Relaxed structures from a DFT study of F on C's site at the C core of the basal 90° Shockley partial in SiC (P63mc)

They can include metastable forms and reference structures, such as a clean host or a free molecule. Learned potentials proposed many of the starting structures, and made any amorphous part.

The defect in the dipole's cell (C447FSi448, charge +1), relaxed in r2SCAN:
896
Lattice="19.5527 -20.1928 -1.5565 17.7566 20.1928 1.5522 0 0 12.3107" pbc="T T T"
Si 9.005 -2.367 -0.181
C 8.895 -5.491 -0.063
C 17.565 -17.966 -0.013
Si 19.349 -17.34 -0.007
C 19.44 -15.448 -0.008
Si 15.929 -14.795 -0.01
Si 21.222 -14.816 -0.008
C 15.964 -12.905 -0.011
C 21.273 -12.916 -0.01
Si 14.2 -12.275 -0.012
Si 19.501 -12.284 -0.01
Si 24.833 -12.294 -0.015
C 14.202 -10.403 -0.013
C 19.516 -10.394 -0.011
C 24.858 -10.392 -0.011
Si 12.427 -9.791 -0.015
Si 17.738 -9.766 -0.011
Si 28.431 -9.766 -0.013
Si 23.076 -9.748 -0.01
C 12.414 -7.917 -0.022
C 17.722 -7.875 -0.012
C 23.075 -7.842 -0.008
C 28.442 -7.838 -0.007
Si 8.884 -7.345 -0.036
Si 14.177 -7.291 -0.016
Si 19.491 -7.241 -0.01
Si 24.858 -7.196 -0.007
Si 30.235 -7.212 -0.016
C 14.144 -5.417 -0.015
C 19.443 -5.352 -0.009
C 24.832 -5.286 -0.003
C 30.261 -5.295 -0.02
Si 10.655 -4.891 -0.024
Si 5.414 -4.799 -0.021
Si 15.889 -4.759 -0.01
Si 21.207 -4.705 -0.009
Si 32.081 -4.694 -0.011
Si 26.621 -4.619 0.032
C 10.675 -3.061 -0.015
C 5.498 -2.906 -0.015
C 15.802 -2.87 -0.005
C 21.096 -2.811 -0.012
C 32.163 -2.788 -0.016
Si 14.025 -2.28 -0.005
Si 3.789 -2.233 0.01
Si 19.28 -2.2 -0.008
Si 24.647 -2.115 0.012
Si 30.375 -2.111 -0.028
C 13.851 -0.395 0.013
C 19.072 -0.315 -0.005
C 36.004 -0.305 -0.005
Si 12.082 0.174 0.034
C 26.567 -2.686 0.092
C 4.042 -0.335 0.07
Si 5.906 0.248 0.115
Si 27.17 0.539 0.371
Si 9.642 0.232 1.195
C 8.088 -2.991 1.362
Si 25.081 0.537 1.404
C 20.208 -17.978 1.537
Si 22.001 -17.354 1.545
C 22.097 -15.459 1.535
C 16.796 -15.433 1.528
Si 18.57 -14.806 1.529
Si 23.887 -14.832 1.536
C 13.321 -12.882 1.528
C 18.615 -12.911 1.528
C 23.94 -12.927 1.528
Si 16.849 -12.281 1.527
Si 22.163 -12.286 1.53
C 11.547 -10.408 1.525
C 16.857 -10.399 1.527
C 22.184 -10.389 1.529
C 27.536 -10.412 1.526
Si 9.771 -9.803 1.522
Si 15.082 -9.779 1.526
Si 20.402 -9.758 1.529
Si 25.755 -9.75 1.528
C 9.766 -7.936 1.509
C 15.066 -7.897 1.524
C 20.391 -7.86 1.529
C 25.762 -7.832 1.531
Si 11.534 -7.327 1.523
Si 16.828 -7.261 1.528
Si 22.166 -7.222 1.53
Si 27.549 -7.189 1.536
C 11.52 -5.465 1.525
C 6.265 -5.438 1.514
C 16.783 -5.377 1.53
C 22.123 -5.329 1.531
C 27.559 -5.271 1.547
Si 8.038 -4.854 1.456
Si 13.264 -4.808 1.526
Si 18.536 -4.729 1.53
Si 23.896 -4.675 1.534
Si 29.386 -4.659 1.533
C 2.889 -2.863 1.541
C 13.213 -2.927 1.536
C 18.429 -2.837 1.533
C 23.782 -2.781 1.536
C 29.456 -2.762 1.533
Si 11.454 -2.357 1.518
Si 6.388 -2.323 1.524
Si 16.633 -2.226 1.539
Si 21.947 -2.174 1.532
Si 33.115 -2.177 1.527
C 21.702 -0.292 1.53
C 33.355 -0.283 1.501
Si 19.906 0.327 1.539
Si 35.152 0.335 1.525
Si 29.923 0.393 1.524
C 14.406 2.16 1.547
C 19.732 2.22 1.541
F 8.127 2.446 1.536
Si 10.85 2.503 1.498
Si 16.173 2.813 1.544
Si 21.474 2.867 1.539
Si 31.85 2.893 1.544
C 10.62 4.512 1.53
C 5.212 4.715 1.542
C 16.07 4.704 1.542
C 21.397 4.752 1.544
C 31.914 4.779 1.543
Si 12.441 5.247 1.538
Si 7.002 5.347 1.522
Si 17.841 5.353 1.542
Si 28.422 5.46 1.548
C 7.058 7.243 1.532
C 12.42 7.179 1.541
C 17.796 7.249 1.543
C 23.118 7.288 1.546
C 28.422 7.325 1.542
Si 10.644 7.833 1.54
Si 16.01 7.864 1.543
Si 21.342 7.892 1.544
Si 26.648 7.92 1.547
C 10.652 9.754 1.543
C 16.005 9.758 1.544
C 21.329 9.771 1.542
C 26.642 9.783 1.537
Si 14.227 10.391 1.544
Si 19.558 10.399 1.543
Si 24.867 10.391 1.539
C 14.25 12.299 1.547
C 19.574 12.291 1.544
C 24.868 12.261 1.534
Si 16.04 12.925 1.547
Si 21.35 12.905 1.541
C 16.096 14.82 1.549
C 21.394 14.791 1.542
Si 17.891 15.449 1.549
Si 27.663 -2.094 1.608
C 11.291 -0.498 1.582
C 1.335 -0.314 1.552
C 16.421 -0.34 1.556
Si 3.134 0.306 1.569
Si 14.61 0.267 1.579
C 3.309 2.201 1.555
C 30.077 2.287 1.558
C 24.91 2.389 1.551
Si 5.099 2.825 1.552
Si 26.661 2.994 1.601
C 26.662 4.849 1.573
Si 23.147 5.408 1.55
C 18.004 17.347 1.555
Si 16.252 17.992 1.552
C 6.768 -0.462 1.745
C 28.155 -0.241 1.737
C 8.33 -0.41 2.411
Si 8.847 -2.312 2.886
Si 8.885 -7.332 3.042
C 8.885 -5.467 3.014
Si 10.628 -4.833 3.045
C 10.598 -2.937 3.047
Si 24.688 -2.119 3.044
C 30.816 -0.252 3.015
C 24.416 -0.236 3.001
Si 22.562 0.361 3.048
C 17.56 -17.965 3.068
Si 19.344 -17.339 3.073
C 19.437 -15.446 3.07
Si 15.939 -14.781 3.068
Si 21.219 -14.814 3.073
C 15.971 -12.897 3.067
C 21.271 -12.915 3.069
Si 14.202 -12.277 3.068
Si 19.499 -12.284 3.068
Si 24.835 -12.291 3.067
C 14.204 -10.405 3.066
C 19.515 -10.394 3.068
C 24.858 -10.389 3.068
Si 12.43 -9.795 3.063
Si 17.737 -9.767 3.067
Si 28.431 -9.761 3.067
Si 23.076 -9.747 3.068
C 12.421 -7.927 3.058
C 17.721 -7.876 3.067
C 23.075 -7.841 3.069
C 28.441 -7.835 3.075
Si 14.178 -7.291 3.063
Si 19.49 -7.241 3.069
Si 24.858 -7.197 3.07
Si 30.235 -7.211 3.076
C 14.146 -5.417 3.065
C 19.441 -5.353 3.07
C 24.835 -5.289 3.07
C 30.264 -5.295 3.084
Si 5.414 -4.802 3.06
Si 15.888 -4.756 3.07
Si 21.205 -4.707 3.07
Si 32.088 -4.702 3.075
Si 26.624 -4.621 3.076
C 5.504 -2.916 3.065
C 15.796 -2.864 3.077
C 21.09 -2.816 3.07
C 32.182 -2.807 3.079
C 26.575 -2.69 3.079
Si 14.012 -2.269 3.083
Si 3.785 -2.241 3.079
Si 19.277 -2.201 3.073
Si 30.412 -2.115 3.07
C 13.753 -0.389 3.143
C 3.969 -0.337 3.109
C 19.062 -0.317 3.072
C 35.993 -0.303 3.076
Si 0.49 0.321 3.095
Si 17.268 0.306 3.085
Si 32.558 0.359 3.053
C 11.724 2.061 3.117
C 5.957 2.168 3.11
C 17.083 2.199 3.082
C 22.357 2.248 3.08
C 32.701 2.253 3.077
C 27.523 2.377 3.148
Si 13.49 2.76 3.095
Si 18.835 2.843 3.078
Si 24.072 2.933 3.101
Si 34.472 2.87 3.078
Si 29.272 2.999 3.093
C 7.886 4.704 3.068
C 13.371 4.655 3.08
C 18.743 4.73 3.08
C 24.03 4.805 3.1
C 29.295 4.852 3.082
Si 9.74 5.24 3.067
Si 15.156 5.325 3.078
Si 20.503 5.376 3.082
Si 25.781 5.449 3.106
Si 31.063 5.436 3.082
C 9.745 7.178 3.072
C 15.115 7.228 3.08
C 20.462 7.266 3.082
C 25.768 7.316 3.09
Si 13.323 7.838 3.078
Si 7.969 7.865 3.076
Si 18.683 7.879 3.081
Si 23.993 7.91 3.085
Si 29.306 7.92 3.082
C 13.326 9.749 3.08
C 18.672 9.766 3.081
C 23.983 9.778 3.079
Si 11.55 10.407 3.081
Si 16.898 10.396 3.082
Si 22.212 10.398 3.08
C 11.567 12.333 3.085
C 16.919 12.295 3.084
C 22.22 12.281 3.079
Si 13.366 12.944 3.084
Si 18.7 12.919 3.084
Si 23.994 12.88 3.072
C 13.412 14.845 3.085
C 18.755 14.81 3.086
Si 20.54 15.433 3.083
Si 15.221 15.463 3.087
C 15.327 17.362 3.089
Si 18.907 17.98 3.095
Si 11.895 0.168 3.197
Si 5.755 0.252 3.15
Si 7.676 2.881 3.186
Si 27.874 0.565 3.442
Si 8.347 0.237 4.261
Si 8.03 -4.848 4.546
C 8.074 -2.973 4.476
Si 29.966 0.539 4.472
C 8.759 2.115 4.461
C 20.206 -17.976 4.613
Si 21.999 -17.351 4.624
C 22.095 -15.456 4.612
C 16.793 -15.435 4.607
Si 18.567 -14.806 4.609
Si 23.887 -14.83 4.612
C 13.318 -12.889 4.607
C 18.614 -12.911 4.608
C 23.938 -12.925 4.606
Si 16.848 -12.28 4.607
Si 22.162 -12.285 4.607
C 11.547 -10.408 4.602
C 16.856 -10.398 4.607
C 22.184 -10.388 4.607
C 27.535 -10.405 4.605
Si 9.771 -9.803 4.597
Si 15.082 -9.777 4.605
Si 20.402 -9.757 4.607
Si 25.756 -9.746 4.607
C 9.766 -7.938 4.581
C 15.065 -7.895 4.604
C 20.393 -7.858 4.607
C 25.76 -7.827 4.61
Si 11.531 -7.323 4.587
Si 16.827 -7.259 4.606
Si 22.169 -7.219 4.608
Si 27.545 -7.178 4.615
C 11.514 -5.457 4.579
C 6.264 -5.443 4.592
C 16.781 -5.375 4.609
C 22.13 -5.324 4.609
C 27.537 -5.246 4.626
Si 13.259 -4.806 4.601
Si 18.535 -4.728 4.61
Si 23.907 -4.667 4.607
Si 29.341 -4.608 4.61
C 2.894 -2.857 4.62
C 13.199 -2.926 4.609
C 18.426 -2.836 4.613
C 23.816 -2.765 4.599
C 29.339 -2.634 4.606
Si 11.434 -2.376 4.622
Si 6.386 -2.283 4.601
Si 16.631 -2.224 4.617
Si 21.959 -2.172 4.602
Si 33.126 -2.178 4.609
C 1.353 -0.315 4.642
C 16.43 -0.338 4.625
C 21.703 -0.292 4.579
C 33.356 -0.285 4.607
Si 14.629 0.275 4.645
Si 19.905 0.328 4.601
Si 35.15 0.336 4.618
Si 25.122 0.388 4.6
C 14.42 2.168 4.63
C 19.727 2.22 4.616
C 24.958 2.287 4.632
C 30.135 2.39 4.621
Si 10.697 2.684 4.582
Si 16.178 2.82 4.623
Si 21.468 2.867 4.617
Si 31.883 2.936 4.618
C 10.646 4.606 4.61
C 5.221 4.708 4.636
C 16.072 4.709 4.618
C 21.394 4.754 4.62
C 26.66 4.836 4.648
C 31.933 4.808 4.619
Si 12.451 5.284 4.615
Si 7.018 5.351 4.634
Si 17.842 5.356 4.619
Si 23.141 5.421 4.627
Si 28.422 5.449 4.631
C 7.061 7.25 4.621
C 12.429 7.2 4.619
C 17.797 7.25 4.619
C 23.114 7.296 4.623
C 28.422 7.318 4.623
Si 10.646 7.841 4.613
Si 16.011 7.865 4.618
Si 21.339 7.895 4.621
Si 26.649 7.919 4.625
C 10.652 9.76 4.618
C 16.004 9.76 4.62
C 21.328 9.773 4.619
C 26.642 9.781 4.615
Si 14.227 10.394 4.619
Si 19.557 10.399 4.62
Si 24.868 10.393 4.616
C 14.25 12.303 4.622
C 19.573 12.291 4.622
C 24.869 12.266 4.61
Si 16.04 12.926 4.623
Si 21.349 12.905 4.619
C 16.095 14.822 4.625
C 21.394 14.79 4.62
Si 17.891 15.45 4.626
C 18.003 17.35 4.632
Si 16.249 17.992 4.63
Si 27.383 -2.065 4.674
C 6.607 -0.381 4.677
Si 3.165 0.302 4.671
C 3.318 2.197 4.651
Si 5.117 2.805 4.673
Si 26.667 2.975 4.675
C 11.049 -0.545 4.827
C 26.896 -0.233 4.8
C 9.499 -0.528 5.488
Si 8.986 -2.369 5.96
C 17.562 -17.966 6.143
Si 19.344 -17.339 6.148
C 19.437 -15.446 6.147
Si 15.928 -14.795 6.145
Si 21.218 -14.814 6.148
C 15.963 -12.905 6.145
C 21.271 -12.915 6.146
Si 14.199 -12.275 6.144
Si 19.499 -12.283 6.146
Si 24.84 -12.297 6.141
C 14.201 -10.402 6.142
C 19.515 -10.393 6.145
C 24.86 -10.392 6.144
Si 12.427 -9.79 6.14
Si 17.738 -9.765 6.145
Si 28.432 -9.758 6.143
Si 23.078 -9.749 6.145
C 12.413 -7.916 6.134
C 17.722 -7.874 6.145
C 23.076 -7.842 6.147
C 28.442 -7.833 6.149
Si 8.884 -7.344 6.116
Si 14.174 -7.287 6.142
Si 19.491 -7.24 6.146
Si 24.858 -7.195 6.148
Si 30.235 -7.21 6.14
C 8.892 -5.49 6.086
C 14.138 -5.41 6.144
C 19.443 -5.351 6.147
C 30.262 -5.294 6.135
Si 10.65 -4.885 6.132
Si 5.414 -4.801 6.131
Si 15.883 -4.753 6.147
Si 21.207 -4.705 6.147
Si 32.082 -4.694 6.144
C 10.658 -3.052 6.14
C 5.5 -2.909 6.132
C 21.096 -2.81 6.144
C 32.163 -2.788 6.139
Si 19.279 -2.199 6.149
Si 30.375 -2.111 6.127
C 24.239 -0.261 6.104
C 30.638 -0.219 6.079
Si 22.498 0.352 6.129
Si 32.49 0.369 6.125
C 11.68 2.114 6.136
Si 7.927 2.742 6.113
Si 13.472 2.785 6.149
C 7.939 4.658 6.137
Si 9.752 5.282 6.149
Si 23.994 12.878 6.15
C 24.832 -5.285 6.153
Si 26.622 -4.618 6.187
C 15.787 -2.861 6.154
C 26.568 -2.685 6.247
Si 14.004 -2.262 6.155
Si 3.793 -2.232 6.164
Si 24.648 -2.115 6.167
C 13.799 -0.373 6.179
C 4.056 -0.336 6.225
C 19.071 -0.314 6.152
C 36.005 -0.305 6.151
Si 12.006 0.22 6.22
Si 0.488 0.323 6.17
Si 17.261 0.308 6.166
C 6.076 2.154 6.19
C 17.079 2.2 6.163
C 22.35 2.248 6.15
C 32.688 2.255 6.156
C 27.512 2.356 6.227
Si 18.835 2.841 6.159
Si 24.068 2.937 6.154
Si 29.264 2.948 6.176
Si 34.466 2.867 6.159
C 13.378 4.678 6.155
C 18.742 4.729 6.158
C 24.027 4.807 6.158
C 29.288 4.821 6.168
Si 15.161 5.333 6.155
Si 20.503 5.375 6.16
Si 25.781 5.447 6.18
Si 31.056 5.426 6.16
C 9.749 7.206 6.154
C 15.12 7.233 6.158
C 20.462 7.265 6.16
C 25.767 7.315 6.166
Si 7.971 7.876 6.158
Si 13.331 7.852 6.156
Si 18.682 7.879 6.159
Si 23.993 7.909 6.162
Si 29.306 7.922 6.159
C 13.33 9.756 6.158
C 18.671 9.766 6.159
C 23.983 9.778 6.156
Si 11.553 10.406 6.159
Si 16.897 10.396 6.16
Si 22.212 10.397 6.157
C 11.573 12.324 6.163
C 16.918 12.296 6.162
C 22.22 12.28 6.156
Si 13.368 12.942 6.164
Si 18.7 12.92 6.161
C 13.418 14.842 6.167
C 18.755 14.812 6.163
Si 20.541 15.435 6.162
Si 15.225 15.462 6.166
C 15.334 17.361 6.17
Si 18.911 17.98 6.175
Si 5.932 0.251 6.276
Si 27.17 0.539 6.526
Si 9.418 0.207 7.354
C 8.081 -3.01 7.512
Si 8.035 -4.865 7.608
Si 25.082 0.537 7.559
C 8.959 2.101 7.58
C 20.207 -17.978 7.686
Si 22.002 -17.355 7.685
C 22.097 -15.459 7.685
C 16.795 -15.433 7.684
Si 18.568 -14.805 7.684
Si 23.89 -14.834 7.675
C 13.321 -12.882 7.683
C 18.614 -12.91 7.684
C 23.939 -12.929 7.679
Si 16.848 -12.281 7.683
Si 22.163 -12.286 7.683
C 11.546 -10.408 7.68
C 16.856 -10.399 7.682
C 22.185 -10.389 7.684
C 27.536 -10.407 7.681
Si 9.771 -9.802 7.677
Si 15.081 -9.778 7.681
Si 20.402 -9.758 7.684
Si 25.756 -9.748 7.683
C 9.764 -7.935 7.663
C 15.065 -7.896 7.679
C 20.392 -7.861 7.685
C 25.762 -7.83 7.686
Si 11.532 -7.325 7.678
Si 16.827 -7.259 7.683
Si 22.167 -7.222 7.685
Si 27.549 -7.188 7.692
C 11.514 -5.463 7.679
C 6.261 -5.443 7.668
C 16.78 -5.374 7.685
C 22.123 -5.33 7.687
C 27.559 -5.27 7.703
Si 13.25 -4.792 7.681
Si 18.534 -4.727 7.686
Si 23.896 -4.674 7.689
Si 29.386 -4.659 7.689
C 2.893 -2.864 7.695
C 13.178 -2.901 7.692
C 18.424 -2.834 7.687
C 23.782 -2.781 7.691
C 29.456 -2.762 7.689
Si 6.38 -2.346 7.681
Si 11.408 -2.317 7.675
Si 16.625 -2.221 7.693
Si 21.948 -2.174 7.687
Si 33.115 -2.177 7.683
C 11.166 -0.424 7.74
C 1.341 -0.314 7.707
C 16.407 -0.334 7.71
C 21.704 -0.292 7.685
C 33.355 -0.284 7.656
Si 3.145 0.306 7.723
Si 14.588 0.277 7.733
Si 19.909 0.329 7.693
Si 35.152 0.335 7.68
Si 29.923 0.393 7.68
C 3.333 2.201 7.71
C 14.384 2.17 7.702
C 19.735 2.221 7.695
C 30.077 2.287 7.714
C 24.911 2.389 7.706
Si 5.156 2.808 7.706
Si 10.754 2.757 7.671
Si 16.162 2.817 7.698
Si 21.476 2.868 7.694
Si 31.849 2.893 7.7
C 5.23 4.708 7.698
C 10.68 4.656 7.688
C 16.068 4.708 7.697
C 21.397 4.753 7.699
C 26.662 4.85 7.728
C 31.913 4.779 7.699
Si 7.038 5.32 7.675
Si 12.469 5.31 7.695
Si 17.84 5.354 7.697
Si 23.148 5.408 7.706
Si 28.422 5.46 7.703
C 7.066 7.236 7.689
C 12.439 7.218 7.697
C 17.796 7.25 7.698
C 23.118 7.288 7.701
C 28.422 7.325 7.697
Si 10.651 7.849 7.695
Si 16.011 7.866 7.698
Si 21.341 7.892 7.698
Si 26.648 7.92 7.702
C 10.654 9.765 7.699
C 16.005 9.76 7.699
C 21.329 9.771 7.696
C 26.642 9.783 7.692
Si 14.227 10.396 7.7
Si 19.558 10.399 7.698
Si 24.867 10.391 7.693
C 14.25 12.302 7.702
C 19.573 12.291 7.699
C 24.867 12.262 7.688
Si 16.04 12.926 7.702
Si 21.349 12.905 7.696
C 16.097 14.821 7.704
C 21.394 14.79 7.696
Si 17.892 15.449 7.704
C 18.005 17.347 7.711
Si 16.254 17.992 7.708
Si 27.663 -2.094 7.763
Si 26.661 2.994 7.757
C 6.753 -0.506 7.917
C 28.154 -0.241 7.893
C 8.289 -0.511 8.636
Si 8.822 -2.352 9.06
Si 7.915 2.728 9.145
C 17.56 -17.965 9.221
Si 19.345 -17.339 9.224
C 19.437 -15.446 9.223
Si 15.939 -14.782 9.223
Si 21.219 -14.815 9.222
C 15.97 -12.897 9.223
C 21.271 -12.915 9.222
Si 14.202 -12.277 9.223
Si 19.499 -12.284 9.223
Si 24.837 -12.297 9.215
C 14.203 -10.405 9.221
C 19.515 -10.394 9.223
C 24.86 -10.393 9.221
Si 12.43 -9.795 9.218
Si 17.737 -9.767 9.222
Si 28.431 -9.762 9.223
Si 23.077 -9.749 9.223
C 12.42 -7.927 9.211
C 17.722 -7.876 9.221
C 23.076 -7.842 9.224
C 28.441 -7.835 9.231
Si 8.883 -7.333 9.199
Si 14.177 -7.288 9.215
Si 19.49 -7.241 9.223
Si 24.859 -7.197 9.225
Si 30.235 -7.211 9.233
C 8.882 -5.47 9.172
C 14.142 -5.412 9.214
C 19.441 -5.353 9.224
C 24.835 -5.289 9.225
C 30.264 -5.295 9.24
Si 5.414 -4.809 9.218
Si 10.625 -4.835 9.199
Si 15.883 -4.752 9.223
Si 21.205 -4.707 9.225
Si 32.088 -4.702 9.23
Si 26.624 -4.621 9.232
C 5.504 -2.928 9.228
C 10.586 -2.941 9.204
C 15.785 -2.858 9.229
C 21.09 -2.816 9.224
C 32.182 -2.807 9.234
C 26.576 -2.69 9.235
Si 13.997 -2.257 9.235
Si 3.787 -2.244 9.236
Si 19.277 -2.2 9.226
Si 24.689 -2.119 9.2
Si 30.412 -2.115 9.226
C 19.062 -0.316 9.224
C 30.816 -0.252 9.17
C 35.994 -0.303 9.23
C 24.417 -0.236 9.156
Si 0.491 0.321 9.247
Si 17.269 0.308 9.234
Si 22.563 0.362 9.203
Si 32.557 0.358 9.208
C 6.044 2.141 9.23
C 11.654 2.11 9.242
C 17.086 2.201 9.229
C 22.358 2.248 9.235
C 32.7 2.253 9.233
Si 13.462 2.773 9.244
Si 18.837 2.844 9.23
Si 34.47 2.87 9.233
Si 29.272 2.999 9.248
C 7.939 4.646 9.191
C 13.375 4.671 9.236
C 18.743 4.731 9.235
C 29.295 4.852 9.238
Si 9.753 5.275 9.224
Si 15.159 5.329 9.238
Si 20.503 5.377 9.237
Si 31.063 5.436 9.237
C 9.749 7.2 9.234
C 15.119 7.232 9.237
C 20.463 7.266 9.237
C 25.768 7.316 9.245
Si 7.972 7.871 9.227
Si 13.331 7.853 9.238
Si 18.683 7.879 9.236
Si 23.993 7.91 9.24
Si 29.306 7.921 9.237
C 13.328 9.758 9.24
C 18.671 9.766 9.237
C 23.983 9.778 9.234
Si 11.551 10.411 9.24
Si 16.897 10.396 9.238
Si 22.211 10.397 9.235
C 11.567 12.335 9.242
C 16.919 12.295 9.24
C 22.219 12.279 9.234
Si 13.366 12.944 9.241
Si 18.7 12.919 9.239
Si 23.992 12.878 9.227
C 13.412 14.845 9.241
C 18.756 14.81 9.241
Si 20.541 15.431 9.239
Si 15.222 15.463 9.243
C 15.327 17.362 9.244
Si 18.911 17.98 9.25
C 13.719 -0.373 9.288
C 3.971 -0.342 9.267
Si 5.763 0.244 9.304
Si 11.844 0.208 9.333
C 27.523 2.377 9.303
Si 24.073 2.933 9.256
C 24.03 4.805 9.255
Si 25.781 5.449 9.262
Si 27.874 0.565 9.598
Si 8.343 0.21 10.475
Si 29.966 0.539 10.628
C 9.766 -7.938 10.738
Si 11.532 -7.325 10.742
C 11.515 -5.461 10.732
Si 8.029 -4.855 10.711
C 8.073 -2.987 10.656
C 21.703 -0.292 10.733
C 8.755 2.099 10.744
Si 7.025 5.33 10.725
C 20.207 -17.977 10.763
Si 21.998 -17.351 10.764
C 22.097 -15.458 10.76
C 16.794 -15.435 10.762
Si 18.569 -14.807 10.764
Si 23.886 -14.832 10.751
C 13.318 -12.889 10.762
C 18.615 -12.912 10.763
C 23.939 -12.928 10.755
Si 16.849 -12.281 10.763
Si 22.163 -12.286 10.76
C 11.547 -10.408 10.757
C 16.857 -10.399 10.762
C 22.185 -10.389 10.761
C 27.535 -10.415 10.758
Si 9.771 -9.803 10.753
Si 15.082 -9.777 10.759
Si 20.403 -9.757 10.761
Si 25.756 -9.75 10.761
C 15.065 -7.895 10.756
C 20.393 -7.859 10.762
C 25.761 -7.83 10.765
Si 16.827 -7.26 10.759
Si 22.169 -7.22 10.763
Si 27.545 -7.18 10.77
C 6.263 -5.447 10.752
C 16.781 -5.376 10.76
C 22.13 -5.324 10.763
C 27.536 -5.247 10.782
Si 13.261 -4.81 10.754
Si 18.535 -4.729 10.763
Si 23.907 -4.667 10.762
Si 29.34 -4.608 10.765
C 2.893 -2.859 10.776
C 13.204 -2.931 10.763
C 18.427 -2.837 10.764
C 23.816 -2.766 10.754
C 29.339 -2.635 10.761
Si 11.439 -2.384 10.769
Si 6.385 -2.293 10.766
Si 16.633 -2.225 10.766
Si 21.959 -2.172 10.757
Si 33.126 -2.178 10.764
Si 27.382 -2.065 10.83
C 6.598 -0.392 10.85
C 1.35 -0.315 10.796
C 16.435 -0.339 10.77
C 33.356 -0.285 10.762
Si 3.16 0.3 10.818
Si 14.636 0.275 10.78
Si 19.905 0.327 10.754
Si 35.15 0.335 10.772
Si 25.122 0.388 10.755
C 3.319 2.195 10.782
C 14.432 2.168 10.761
C 19.727 2.22 10.769
C 24.958 2.287 10.788
C 30.135 2.39 10.777
Si 10.708 2.68 10.774
Si 5.118 2.799 10.754
Si 16.185 2.82 10.767
Si 21.468 2.867 10.771
Si 31.883 2.936 10.774
Si 26.667 2.975 10.831
C 10.648 4.603 10.771
C 5.224 4.702 10.768
C 16.075 4.71 10.774
C 21.394 4.754 10.775
C 26.66 4.836 10.804
C 31.933 4.808 10.775
Si 12.454 5.283 10.774
Si 17.844 5.356 10.775
Si 23.141 5.421 10.782
Si 28.422 5.45 10.786
C 7.064 7.236 10.76
C 12.429 7.2 10.774
C 17.798 7.251 10.776
C 23.114 7.296 10.779
C 28.422 7.318 10.778
Si 10.647 7.84 10.776
Si 16.012 7.865 10.776
Si 21.339 7.895 10.776
Si 26.649 7.919 10.781
C 10.652 9.759 10.778
C 16.005 9.76 10.777
C 21.327 9.773 10.775
C 26.642 9.781 10.77
Si 14.227 10.394 10.779
Si 19.557 10.399 10.776
Si 24.868 10.392 10.771
C 14.25 12.303 10.78
C 19.572 12.29 10.777
C 24.868 12.265 10.766
Si 16.04 12.926 10.779
Si 21.348 12.903 10.774
C 16.096 14.822 10.781
C 21.392 14.787 10.776
Si 17.892 15.45 10.781
C 18.004 17.35 10.787
Si 16.25 17.992 10.785
C 11.071 -0.554 10.968
C 26.896 -0.233 10.955
C 9.552 -0.534 11.659
Si 7.7 2.842 12.112
C 30.639 -0.218 12.234
C 11.786 2.068 12.246
C 24.238 -0.261 12.259
Si 0.486 0.323 12.323
Si 17.263 0.305 12.316
Si 22.496 0.352 12.284
Si 32.49 0.369 12.28
C 5.986 2.16 12.316
C 17.081 2.198 12.313
C 22.349 2.248 12.306
C 32.689 2.255 12.311
Si 13.519 2.777 12.29
Si 18.836 2.84 12.312
Si 24.067 2.937 12.309
Si 29.264 2.948 12.331
Si 34.468 2.867 12.314
C 7.905 4.673 12.282
C 13.382 4.665 12.31
C 18.743 4.728 12.314
C 24.027 4.807 12.314
C 29.288 4.821 12.324
Si 9.745 5.24 12.306
Si 15.162 5.331 12.314
Si 20.503 5.375 12.315
Si 25.781 5.446 12.336
Si 31.057 5.426 12.315
C 9.745 7.178 12.315
C 15.118 7.23 12.315
C 20.463 7.265 12.315
C 25.767 7.315 12.322
Si 13.325 7.837 12.315
Si 7.97 7.863 12.306
Si 18.683 7.879 12.315
Si 23.993 7.909 12.317
Si 29.306 7.922 12.314
C 13.328 9.747 12.318
C 18.672 9.766 12.315
C 23.983 9.777 12.311
Si 11.552 10.402 12.317
Si 16.897 10.396 12.316
Si 22.212 10.396 12.313
C 11.573 12.321 12.32
C 16.919 12.295 12.318
C 22.219 12.278 12.312
Si 13.368 12.941 12.321
Si 18.7 12.919 12.317
Si 23.993 12.876 12.307
C 13.418 14.841 12.323
C 18.755 14.811 12.319
Si 20.541 15.434 12.318
Si 15.224 15.462 12.321
C 15.334 17.361 12.324
Si 18.91 17.98 12.329
C 27.512 2.356 12.382
